Relaxed structures from a DFT study of these cases:
- a C vacancy with N in place of Si beside it near the interface of SiO2 on the polar faces of 4H-SiC
- a C vacancy near the interface of SiO2 on the polar faces of 4H-SiC

They can include metastable forms and reference structures, such as a clean host or a free molecule. Learned potentials proposed many of the starting structures, and made any amorphous part.

A periodic cell (C90H8NO63Si119, charge +1), relaxed in r2SCAN:
281
Lattice="11.0972 0 0 -0.4268 11.089 0 -0.8096 0.6209 25.9901" pbc="T T T"
C 4.06 4.634 0.499
C 4.931 1.633 0.643
C 3.17 7.624 0.622
C 7.96 1.04 0.731
C 0.971 5.3 0.72
C 6.157 6.862 0.695
C 8.275 9.027 0.697
C 10.85 0.111 0.757
C 1.885 2.381 0.753
C 10.012 3.05 0.779
C 7.032 3.888 0.772
C 9.183 6.065 0.809
C 0.183 8.289 0.797
C 5.303 9.815 0.779
C 2.317 10.559 0.753
Si 3.625 2.897 1.224
Si 2.753 5.852 1.16
Si 6.594 2.173 1.339
Si 5.736 5.128 1.284
Si 7.853 7.32 1.342
Si 4.876 8.084 1.324
Si 1.895 8.817 1.334
Si 7.032 10.32 1.261
Si 1.458 0.659 1.37
Si 0.605 3.578 1.372
Si 8.737 4.315 1.381
Si -0.226 6.585 1.425
Si 9.982 9.499 1.367
Si 4.032 11.042 1.354
Si 9.632 1.364 1.486
C 2.749 5.841 3.122
C 6.593 2.149 3.231
C 3.619 2.896 3.16
C 5.727 5.109 3.192
C 7.875 7.318 3.229
C 4.877 8.071 3.213
C 1.904 8.803 3.228
C 7.032 10.31 3.189
C 4.034 11.035 3.239
C 1.467 0.667 3.255
C 9.6 1.387 3.326
C 0.619 3.608 3.256
C 8.735 4.353 3.259
C -0.222 6.571 3.283
C 9.999 9.52 3.254
Si 3.183 1.177 3.849
Si 5.309 3.384 3.834
Si 2.341 4.124 3.813
Si 7.438 5.594 3.843
Si 4.447 6.34 3.812
Si 1.496 7.07 3.843
Si 6.591 8.569 3.828
Si 6.169 0.428 3.854
Si 0.21 1.894 3.91
Si 8.294 2.63 3.882
Si 10.446 4.843 3.879
Si 9.581 7.803 3.88
Si 3.606 9.306 3.858
Si 0.618 10.025 3.871
Si 8.726 10.749 3.889
C 5.311 3.377 5.746
C 2.345 4.123 5.733
C 7.443 5.594 5.742
C 4.452 6.344 5.724
C 1.492 7.071 5.747
C 6.59 8.563 5.735
C 6.167 0.416 5.758
C 3.183 1.171 5.759
C 0.201 1.897 5.79
C 8.289 2.628 5.774
C 10.446 4.848 5.763
C 9.584 7.805 5.769
C 3.607 9.303 5.76
C 0.621 10.028 5.772
C 8.724 10.755 5.776
Si 5.728 5.111 6.343
Si 1.48 0.667 6.397
Si 9.579 1.396 6.375
Si 6.577 2.134 6.382
Si 3.611 2.889 6.385
Si 0.642 3.628 6.374
Si 8.732 4.36 6.354
Si 2.762 5.842 6.377
Si -0.218 6.576 6.368
Si 7.866 7.325 6.358
Si 4.884 8.066 6.365
Si 1.906 8.796 6.384
Si 10.01 9.531 6.393
Si 7.015 10.277 6.386
Si 4.033 11.026 6.39
C 8.745 4.356 8.236
C 5.721 5.117 8.231
C 7.863 7.33 8.246
C 1.477 0.671 8.293
C 9.583 1.399 8.253
C 6.559 2.12 8.309
C 3.614 2.883 8.294
C 0.647 3.631 8.26
C 2.762 5.841 8.283
C -0.215 6.58 8.255
C 4.887 8.066 8.268
C 1.904 8.794 8.28
C 10.01 9.536 8.285
C 7.013 10.28 8.283
C 4.031 11.022 8.296
Si 10.047 3.108 8.846
Si 7.004 3.868 8.803
Si 9.16 6.108 8.832
Si 7.885 0.919 8.912
Si 1.906 2.401 8.927
Si 4.036 4.605 8.912
Si 1.056 5.348 8.912
Si 6.163 6.831 8.889
Si 3.188 7.566 8.915
Si 0.196 8.301 8.902
Si 8.296 9.049 8.902
Si 5.308 9.788 8.914
Si 2.323 10.518 8.916
Si -0.665 11.267 8.905
Si 4.848 1.641 8.986
C 7.048 4.054 10.61
C 10.068 3.102 10.719
C 9.167 6.126 10.701
C 8.033 0.808 10.785
N 4.648 1.583 10.77
C 1.897 2.416 10.838
C 4.05 4.577 10.825
C 1.06 5.348 10.829
C 6.159 6.837 10.793
C 3.193 7.563 10.827
C 0.186 8.296 10.798
C 8.292 9.051 10.803
C 5.295 9.814 10.823
C 2.309 10.51 10.806
C -0.669 11.275 10.803
Si 8.759 4.329 11.139
Si 1.475 0.683 11.42
Si 5.754 5.081 11.429
Si -0.241 6.567 11.418
Si 7.872 7.299 11.41
Si 1.891 8.795 11.428
Si 10.011 9.548 11.412
Si 3.997 11.04 11.448
Si 9.607 1.457 11.5
Si 3.615 2.859 11.472
Si 0.619 3.633 11.471
Si 2.776 5.834 11.464
Si 4.887 8.078 11.476
Si 6.993 10.285 11.478
C 8.749 4.35 12.87
C 1.491 0.684 13.275
C 5.827 5.09 13.3
C -0.273 6.544 13.316
C 7.907 7.28 13.302
C 1.885 8.805 13.302
C 10.024 9.566 13.28
C 7.031 10.281 13.349
C 3.617 2.909 13.439
C 0.584 3.636 13.428
C 2.798 5.864 13.369
C 4.925 8.069 13.413
C 4.037 11.013 13.37
C 9.615 1.459 13.457
C 6.693 2.194 13.738
Si 7.645 5.46 13.829
Si 8.406 2.866 13.948
Si 10.229 4.814 13.882
Si 4.558 6.319 13.948
Si 1.437 7.082 13.912
Si 9.606 7.826 13.871
Si 0.628 10.055 13.904
Si 6.179 0.405 13.99
Si 3.179 1.153 13.971
Si 0.256 1.882 14.017
Si 5.344 3.442 14.013
Si 6.667 8.531 13.988
Si 3.563 9.232 14.037
Si 8.744 10.78 13.954
Si 2.273 4.2 14.052
C 8.764 4.467 15.177
H 1.27 7.15 15.356
O 9.542 7.956 15.499
O 0.678 10.227 15.547
O 2.976 1.028 15.599
O 5.435 3.674 15.644
O 4.798 6.212 15.576
O 6.992 8.567 15.616
O 8.736 10.525 15.583
O 5.592 11.46 15.607
O 0.456 1.678 15.672
O 2.04 4.479 15.67
O 3.333 8.965 15.653
Si 1.55 0.555 16.244
Si 8.488 9.014 16.161
H 8.719 4.463 16.264
Si 5.169 4.975 16.574
H 10.414 1.776 17.127
Si 2.384 5.157 17.12
O 2.409 6.776 17.09
Si 3.076 8.262 17.12
Si 6.213 0.729 17.168
O 7.443 1.768 17.298
O 3.872 4.648 17.474
O 6.279 5.319 17.685
O 8.747 8.962 17.725
O 1.658 0.434 17.842
O 4.879 1.447 17.753
O 4.541 8.171 17.785
O 6.081 10.394 17.891
O 10.001 1.518 17.961
O 2.1 9.133 18.069
O 1.474 4.581 18.324
Si 8.59 2.149 18.382
O 8.71 3.773 18.494
O 8.943 6.478 18.693
Si 5.568 9.054 18.658
Si 8.385 7.981 18.959
Si 1.474 10.339 18.957
O 6.772 8.058 19.068
Si 4.558 2.216 19.152
O 2.998 2.616 19.267
Si 5.893 5.041 19.285
O 5.503 3.48 19.4
Si 8.71 5.069 19.477
O 0.053 10.018 19.642
Si 1.878 3.705 19.652
O 8.135 1.456 19.772
H 4.846 5.927 19.781
O 4.821 9.543 19.987
O 0.536 2.98 20.197
O 7.246 5.217 20.155
O 2.49 10.681 20.19
O 4.965 1.161 20.298
O 9.049 8.577 20.288
O 9.823 4.86 20.618
Si 4.047 10.765 20.685
Si 10.087 9.695 20.819
O 2.428 4.663 20.867
Si 8.657 1.169 21.273
Si -0.51 3.594 21.289
O 9.242 10.989 21.298
O 9.516 2.477 21.718
O 1.048 6.707 21.749
O -0.227 9.039 22.076
O 7.345 0.933 22.211
Si 1.648 5.256 22.169
O 4.517 10.666 22.231
O 0.41 4.22 22.49
Si 0.193 7.646 22.755
Si 5.621 11.524 23.071
O 9.964 6.803 23.199
O 2.532 5.517 23.501
O 5.22 1.572 23.834
O 1.14 7.919 24.047
O 8.832 4.464 24.095
O 4.106 3.702 24.221
O 9.766 2.034 24.311
O 5.083 5.989 24.309
O 3.937 8.181 24.266
O 6.679 8.245 24.276
O 2.39 10.118 24.331
O 8.709 10.375 24.329
O 6.16 10.654 24.31
O -0.001 11.236 24.329
O 2.618 1.586 24.364
Si 9.59 5.881 24.465
Si 3.678 5.179 24.598
Si 4.072 2.206 24.746
Si 5.322 7.513 24.814
Si 2.442 8.562 24.76
Si 7.317 9.67 24.831
Si 1.499 11.319 24.897
Si 9.632 11.627 24.879
Si 8.798 3.124 25.038
O 7.446 2.141 25.323
O -0.094 5.663 25.281
O 8.55 6.767 25.352
H 0.995 3.012 25.648
H 6.254 4.496 25.667
H -0.645 8.863 25.692
H 4.46 10.447 25.676

A periodic cell (C90H8NO63Si119, charge -1, net moment 2 μB), relaxed in r2SCAN:
281
Lattice="11.0972 0 0 -0.4268 11.089 0 -0.8096 0.6209 25.9901" pbc="T T T"
C 4.062 4.637 0.496
C 4.936 1.636 0.641
C 3.172 7.627 0.619
C 7.964 1.044 0.731
C 0.974 5.303 0.719
C 6.16 6.865 0.692
C 8.278 9.031 0.693
C 10.853 0.115 0.755
C 1.889 2.384 0.751
C 10.017 3.054 0.776
C 7.035 3.892 0.769
C 9.186 6.069 0.806
C 0.186 8.292 0.794
C 5.306 9.819 0.775
C 2.321 10.563 0.751
Si 3.629 2.9 1.23
Si 2.756 5.855 1.166
Si 6.599 2.178 1.345
Si 5.74 5.131 1.289
Si 7.856 7.324 1.346
Si 4.88 8.088 1.327
Si 1.898 8.821 1.339
Si 7.036 10.324 1.269
Si 1.462 0.664 1.375
Si 0.609 3.581 1.378
Si 8.74 4.32 1.385
Si -0.223 6.588 1.428
Si 9.986 9.502 1.372
Si 4.037 11.045 1.359
Si 9.635 1.368 1.491
C 2.753 5.845 3.117
C 6.597 2.153 3.229
C 3.624 2.9 3.156
C 5.731 5.113 3.187
C 7.879 7.322 3.225
C 4.881 8.076 3.208
C 1.909 8.808 3.225
C 7.037 10.315 3.186
C 4.038 11.039 3.236
C 1.472 0.671 3.253
C 9.605 1.391 3.324
C 0.623 3.611 3.253
C 8.739 4.357 3.256
C -0.218 6.575 3.279
C 10.003 9.524 3.251
Si 5.313 3.388 3.843
Si 2.345 4.128 3.82
Si 4.451 6.345 3.819
Si 1.5 7.074 3.849
Si 6.595 8.573 3.836
Si 6.174 0.433 3.863
Si 3.188 1.181 3.857
Si 0.214 1.898 3.918
Si 8.299 2.634 3.892
Si 10.45 4.847 3.887
Si 7.442 5.597 3.851
Si 9.585 7.807 3.887
Si 3.611 9.31 3.865
Si 0.622 10.029 3.879
Si 8.73 10.754 3.898
C 5.316 3.382 5.74
C 2.349 4.128 5.73
C 7.447 5.599 5.737
C 4.456 6.349 5.717
C 1.498 7.076 5.742
C 6.595 8.567 5.731
C 6.173 0.421 5.754
C 3.188 1.176 5.756
C 0.205 1.901 5.787
C 8.295 2.633 5.771
C 10.451 4.853 5.759
C 9.589 7.81 5.767
C 3.612 9.309 5.757
C 0.625 10.032 5.77
C 8.729 10.759 5.774
Si 1.485 0.672 6.408
Si 9.583 1.401 6.392
Si 6.583 2.139 6.401
Si 3.619 2.895 6.394
Si 0.645 3.632 6.384
Si 8.736 4.364 6.37
Si 5.731 5.117 6.355
Si 2.768 5.847 6.384
Si -0.212 6.58 6.376
Si 7.869 7.328 6.37
Si 4.89 8.071 6.375
Si 1.912 8.801 6.392
Si 10.013 9.536 6.405
Si 7.02 10.281 6.401
Si 4.042 11.032 6.399
C 8.746 4.361 8.229
C 5.726 5.122 8.222
C -0.207 6.585 8.248
C 7.868 7.333 8.243
C 1.483 0.675 8.291
C 9.583 1.401 8.252
C 6.568 2.129 8.297
C 3.619 2.889 8.29
C 0.65 3.634 8.257
C 2.768 5.846 8.278
C 4.894 8.07 8.266
C 1.912 8.8 8.277
C 10.014 9.541 8.284
C 7.019 10.285 8.279
C 4.039 11.028 8.291
Si 7.004 3.874 8.83
Si 9.167 6.11 8.842
Si 7.881 0.927 8.947
Si 1.912 2.406 8.934
Si 10.042 3.112 8.858
Si 4.049 4.611 8.917
Si 1.061 5.351 8.916
Si 6.169 6.831 8.901
Si 3.197 7.57 8.92
Si 0.202 8.306 8.908
Si 8.297 9.052 8.917
Si 5.319 9.795 8.923
Si 2.334 10.526 8.924
Si -0.664 11.276 8.921
Si 4.866 1.652 8.988
C 7.042 4.037 10.614
C 10.066 3.103 10.718
C 9.185 6.121 10.691
C 8.006 0.825 10.783
N 4.644 1.587 10.757
C 1.903 2.419 10.836
C 4.06 4.582 10.822
C 1.068 5.348 10.823
C 6.163 6.845 10.799
C 3.204 7.565 10.823
C 0.202 8.301 10.795
C 8.299 9.038 10.808
C 5.309 9.822 10.822
C 2.329 10.513 10.806
C -0.65 11.281 10.808
Si 8.745 4.345 11.135
Si 1.481 0.677 11.414
Si 5.785 5.077 11.421
Si -0.242 6.569 11.405
Si 7.891 7.294 11.4
Si 1.903 8.799 11.423
Si 10.017 9.552 11.404
Si 4.02 11.046 11.448
Si 9.582 1.442 11.475
Si 3.625 2.863 11.469
Si 0.612 3.628 11.466
Si 2.786 5.832 11.456
Si 4.908 8.086 11.468
Si 7.024 10.307 11.46
C 8.754 4.33 12.86
C 1.496 0.682 13.274
C 5.835 5.084 13.306
C -0.265 6.541 13.303
C 7.918 7.272 13.297
C 1.896 8.803 13.298
C 10.032 9.563 13.277
C 7.039 10.278 13.344
C 9.611 1.458 13.446
C 3.623 2.908 13.431
C 0.59 3.634 13.423
C 2.806 5.861 13.361
C 4.933 8.069 13.408
C 4.045 11.014 13.371
C 6.68 2.171 13.733
Si 7.663 5.44 13.827
Si 8.369 2.869 13.928
Si 10.216 4.802 13.873
Si 4.573 6.312 13.934
Si 1.441 7.076 13.894
Si 9.614 7.819 13.857
Si 0.634 10.052 13.891
Si 8.743 10.786 13.941
Si 6.199 0.431 14.002
Si 3.188 1.155 13.956
Si 0.242 1.88 13.997
Si 5.38 3.407 14.006
Si 2.284 4.19 14.033
Si 6.681 8.533 13.97
Si 3.577 9.239 14.023
C 8.78 4.451 15.181
H 1.28 7.144 15.34
O 9.559 7.952 15.494
O 0.692 10.221 15.543
O 2.978 1.04 15.593
O 5.4 3.686 15.65
O 4.776 6.232 15.579
O 7.001 8.552 15.61
O 3.339 8.964 15.65
O 8.746 10.519 15.58
O 5.574 11.315 15.624
O 0.447 1.671 15.666
O 2.064 4.472 15.666
Si 8.494 9.005 16.137
Si 1.552 0.559 16.219
H 8.774 4.517 16.266
Si 5.16 4.989 16.556
Si 6.201 0.676 17.142
H 10.383 1.716 17.07
Si 2.39 5.16 17.105
O 2.394 6.78 17.102
Si 3.08 8.259 17.1
O 7.419 1.734 17.286
O 3.878 4.679 17.499
O 4.868 1.404 17.74
O 6.274 5.331 17.679
O 8.736 8.944 17.713
O 1.658 0.436 17.827
O 4.536 8.162 17.794
O 9.992 1.511 17.933
O 6.09 10.386 17.952
O 2.111 9.131 18.068
Si 8.574 2.125 18.347
O 1.478 4.576 18.315
O 8.691 3.748 18.49
O 8.936 6.458 18.688
Si 5.564 9.034 18.671
Si 8.38 7.963 18.94
Si 1.479 10.342 18.933
Si 4.566 2.193 19.123
O 6.769 8.039 19.091
O 3.01 2.607 19.263
Si 5.885 5.023 19.262
O 5.516 3.454 19.37
Si 8.694 5.046 19.461
Si 1.887 3.698 19.631
O 0.061 10.018 19.633
O 8.142 1.442 19.756
H 4.84 5.891 19.794
O 4.808 9.509 20.01
O 7.235 5.196 20.147
O 0.547 2.97 20.185
O 2.488 10.684 20.18
O 4.972 1.148 20.285
O 9.064 8.554 20.27
O 9.813 4.838 20.604
Si 4.045 10.756 20.674
Si 10.091 9.68 20.797
O 2.43 4.651 20.86
Si 8.66 1.154 21.251
Si -0.508 3.579 21.268
O 9.234 10.964 21.286
O 9.53 2.452 21.707
O 1.051 6.696 21.744
O -0.223 9.03 22.062
O 7.347 0.93 22.198
Si 1.649 5.242 22.159
O 4.51 10.674 22.228
O 0.407 4.21 22.475
Si 0.198 7.64 22.746
Si 5.622 11.527 23.06
O 9.969 6.8 23.195
O 2.53 5.503 23.495
O 5.227 1.577 23.829
O 1.149 7.917 24.035
O 8.836 4.464 24.092
O 4.114 3.704 24.22
O 9.769 2.038 24.31
O 5.077 5.996 24.301
O 3.938 8.188 24.262
O 6.678 8.251 24.273
O 2.385 10.119 24.327
O 8.711 10.382 24.326
O 6.163 10.657 24.297
O 0.002 11.245 24.327
O 2.628 1.586 24.36
Si 9.594 5.882 24.465
Si 3.677 5.179 24.6
Si 4.08 2.208 24.749
Si 5.322 7.517 24.816
Si 2.442 8.564 24.762
Si 7.318 9.676 24.832
Si 1.502 11.324 24.901
Si 9.635 11.632 24.883
Si 8.802 3.127 25.041
O 7.45 2.144 25.32
O -0.089 5.67 25.277
O 8.551 6.767 25.345
H 0.998 3.015 25.646
H 6.257 4.499 25.665
H -0.643 8.868 25.688
H 4.465 10.453 25.672

A periodic cell (C90H8NO63Si119, net moment 3 μB), relaxed in r2SCAN:
281
Lattice="11.0972 0 0 -0.4268 11.089 0 -0.8096 0.6209 25.9901" pbc="T T T"
C 4.064 4.637 0.494
C 4.937 1.637 0.64
C 3.174 7.627 0.617
C 7.966 1.044 0.728
C 0.976 5.304 0.716
C 6.162 6.865 0.69
C 8.28 9.03 0.692
C 2.323 10.563 0.749
C 10.855 0.115 0.754
C 1.891 2.384 0.75
C 10.019 3.054 0.775
C 7.038 3.892 0.768
C 9.188 6.069 0.804
C 0.188 8.292 0.792
C 5.308 9.819 0.774
Si 3.631 2.901 1.226
Si 2.758 5.855 1.16
Si 6.601 2.177 1.34
Si 5.742 5.132 1.284
Si 7.858 7.324 1.341
Si 4.882 8.088 1.322
Si 1.901 8.821 1.334
Si 7.038 10.324 1.263
Si 1.464 0.664 1.37
Si 0.611 3.581 1.373
Si 8.743 4.319 1.381
Si -0.22 6.588 1.424
Si 9.988 9.502 1.367
Si 4.039 11.046 1.355
Si 9.638 1.368 1.486
C 2.755 5.845 3.116
C 6.6 2.153 3.228
C 3.626 2.901 3.156
C 5.733 5.113 3.187
C 7.882 7.322 3.224
C 4.883 8.076 3.207
C 1.911 8.808 3.224
C 10.006 9.524 3.25
C 7.039 10.315 3.185
C 4.041 11.039 3.236
C 1.475 0.671 3.252
C 9.607 1.391 3.323
C 0.626 3.611 3.252
C 8.742 4.357 3.254
C -0.215 6.575 3.278
Si 5.316 3.388 3.837
Si 2.348 4.128 3.815
Si 7.444 5.598 3.844
Si 4.453 6.345 3.812
Si 1.503 7.075 3.843
Si 6.597 8.572 3.828
Si 6.177 0.433 3.857
Si 3.19 1.181 3.851
Si 0.217 1.899 3.911
Si 8.301 2.634 3.885
Si 10.454 4.847 3.88
Si 9.587 7.807 3.88
Si 3.613 9.311 3.859
Si 0.625 10.029 3.873
Si 8.733 10.753 3.89
C 5.32 3.382 5.742
C 2.353 4.127 5.731
C 7.449 5.599 5.735
C 4.457 6.35 5.715
C 1.5 7.077 5.741
C 6.597 8.566 5.728
C 6.176 0.422 5.755
C 3.191 1.176 5.757
C 0.209 1.901 5.785
C 8.299 2.633 5.77
C 10.455 4.853 5.757
C 9.591 7.81 5.765
C 3.615 9.31 5.757
C 0.628 10.033 5.769
C 8.732 10.758 5.771
Si 5.732 5.12 6.344
Si 1.488 0.672 6.401
Si 9.588 1.4 6.379
Si 6.588 2.14 6.391
Si 3.621 2.894 6.389
Si 0.648 3.632 6.377
Si 8.741 4.366 6.358
Si 2.77 5.848 6.377
Si -0.209 6.581 6.368
Si 7.871 7.328 6.361
Si 4.891 8.071 6.366
Si 1.914 8.802 6.386
Si 10.016 9.535 6.396
Si 7.023 10.277 6.388
Si 4.043 11.033 6.394
C 9.589 1.4 8.246
C 8.75 4.363 8.227
C 5.725 5.125 8.218
C -0.205 6.586 8.247
C 7.87 7.332 8.241
C 1.485 0.675 8.291
C 6.575 2.129 8.306
C 3.624 2.887 8.294
C 0.652 3.633 8.257
C 2.769 5.846 8.278
C 4.894 8.071 8.264
C 1.914 8.801 8.277
C 10.017 9.54 8.283
C 7.021 10.279 8.272
C 4.042 11.031 8.296
Si 10.046 3.112 8.849
Si 7.006 3.883 8.803
Si 9.171 6.113 8.833
Si 7.89 0.915 8.911
Si 1.914 2.406 8.928
Si 4.047 4.612 8.911
Si 1.062 5.351 8.91
Si 6.169 6.834 8.891
Si 3.197 7.571 8.915
Si 0.204 8.306 8.902
Si 8.301 9.049 8.906
Si 5.319 9.793 8.915
Si 2.336 10.526 8.919
Si -0.66 11.273 8.911
Si 4.871 1.653 8.987
C 7.045 4.082 10.594
C 10.066 3.105 10.717
C 9.186 6.124 10.689
C 8.039 0.785 10.761
N 4.681 1.598 10.782
C 1.91 2.416 10.836
C 4.056 4.584 10.823
C 1.066 5.348 10.822
C 6.162 6.848 10.796
C 3.202 7.566 10.823
C 0.202 8.303 10.794
C 8.301 9.034 10.805
C 5.307 9.821 10.821
C 2.331 10.518 10.807
C -0.655 11.279 10.806
Si 8.761 4.357 11.132
Si 1.482 0.678 11.415
Si 5.767 5.096 11.419
Si -0.239 6.572 11.402
Si 7.889 7.292 11.398
Si 1.903 8.8 11.423
Si 10.018 9.548 11.405
Si 9.604 1.45 11.484
Si 3.625 2.868 11.474
Si 0.619 3.629 11.462
Si 2.781 5.835 11.457
Si 4.901 8.084 11.467
Si 7.019 10.276 11.46
Si 4.02 11.042 11.451
C 8.732 4.315 12.86
C 1.493 0.68 13.274
C 5.827 5.077 13.305
C -0.272 6.537 13.301
C 7.912 7.267 13.296
C 1.889 8.801 13.298
C 10.027 9.561 13.277
C 7.033 10.277 13.344
C 3.616 2.908 13.441
C 0.584 3.632 13.421
C 2.8 5.861 13.363
C 4.928 8.066 13.408
C 4.039 11.009 13.376
C 9.606 1.457 13.456
C 6.673 2.174 13.828
Si 7.652 5.439 13.827
Si 10.215 4.801 13.864
Si 4.561 6.314 13.94
Si 1.434 7.075 13.898
Si 9.608 7.817 13.861
Si 0.629 10.05 13.897
Si 8.743 10.779 13.949
Si 6.18 0.39 14.024
Si 3.179 1.151 13.965
Si 0.247 1.878 14.004
Si 8.397 2.877 13.973
Si 5.343 3.431 14.039
Si 2.273 4.196 14.043
Si 6.673 8.523 13.974
Si 3.567 9.229 14.031
C 8.778 4.451 15.186
H 1.269 7.144 15.343
O 9.549 7.947 15.494
O 0.683 10.223 15.545
O 2.975 1.033 15.598
O 4.782 6.23 15.578
O 6.994 8.551 15.607
O 8.738 10.513 15.582
O 5.573 11.337 15.639
O 0.449 1.673 15.667
O 5.401 3.691 15.67
O 2.051 4.476 15.67
O 3.333 8.959 15.652
Si 8.488 8.999 16.147
Si 1.548 0.556 16.232
H 8.779 4.518 16.27
Si 5.154 5 16.58
H 10.396 1.742 17.096
Si 2.375 5.163 17.116
O 2.385 6.783 17.097
Si 3.073 8.26 17.112
Si 6.205 0.679 17.17
O 7.428 1.733 17.287
O 3.865 4.685 17.501
O 6.267 5.34 17.695
O 8.728 8.939 17.718
O 1.653 0.436 17.835
O 4.871 1.409 17.751
O 4.534 8.16 17.794
O 9.994 1.511 17.945
O 6.09 10.377 17.951
O 2.106 9.137 18.07
O 1.464 4.574 18.319
Si 8.577 2.13 18.361
O 8.689 3.754 18.486
O 8.931 6.458 18.691
Si 5.559 9.03 18.681
Si 1.472 10.342 18.946
Si 8.375 7.961 18.953
Si 4.56 2.196 19.138
O 6.763 8.035 19.096
O 3.003 2.611 19.258
Si 5.886 5.027 19.284
O 5.511 3.458 19.375
Si 8.698 5.047 19.468
Si 1.88 3.697 19.638
O 0.051 10.016 19.632
O 8.134 1.444 19.762
H 4.84 5.895 19.813
O 4.797 9.513 20.009
O 0.544 2.964 20.192
O 7.24 5.193 20.159
O 2.48 10.685 20.19
O 4.963 1.149 20.294
O 9.057 8.556 20.278
O 9.82 4.837 20.604
Si 4.037 10.757 20.685
Si 10.086 9.681 20.805
O 2.427 4.652 20.86
Si 8.656 1.156 21.259
Si -0.508 3.578 21.277
O 9.231 10.968 21.288
O 9.524 2.456 21.71
O 1.051 6.698 21.743
O -0.223 9.032 22.065
O 7.343 0.928 22.201
Si 1.648 5.245 22.161
O 4.509 10.669 22.234
O 0.409 4.211 22.48
Si 0.199 7.641 22.747
Si 5.62 11.524 23.066
O 9.969 6.801 23.193
O 2.532 5.507 23.494
O 5.226 1.576 23.831
O 1.149 7.918 24.036
O 8.837 4.465 24.091
O 4.114 3.704 24.218
O 9.771 2.038 24.308
O 5.081 5.995 24.301
O 3.941 8.187 24.261
O 6.683 8.249 24.272
O 2.39 10.119 24.326
O 8.713 10.382 24.325
O 6.164 10.655 24.303
O 0.004 11.243 24.325
O 2.626 1.588 24.36
Si 9.595 5.882 24.463
Si 3.68 5.18 24.596
Si 4.079 2.209 24.747
Si 5.325 7.517 24.812
Si 2.445 8.564 24.758
Si 7.321 9.674 24.829
Si 1.503 11.323 24.897
Si 9.637 11.632 24.879
Si 8.803 3.127 25.038
O 7.452 2.144 25.319
O -0.088 5.668 25.276
O 8.554 6.769 25.345
H 1.001 3.016 25.645
H 6.259 4.499 25.663
H -0.639 8.867 25.687
H 4.466 10.453 25.672
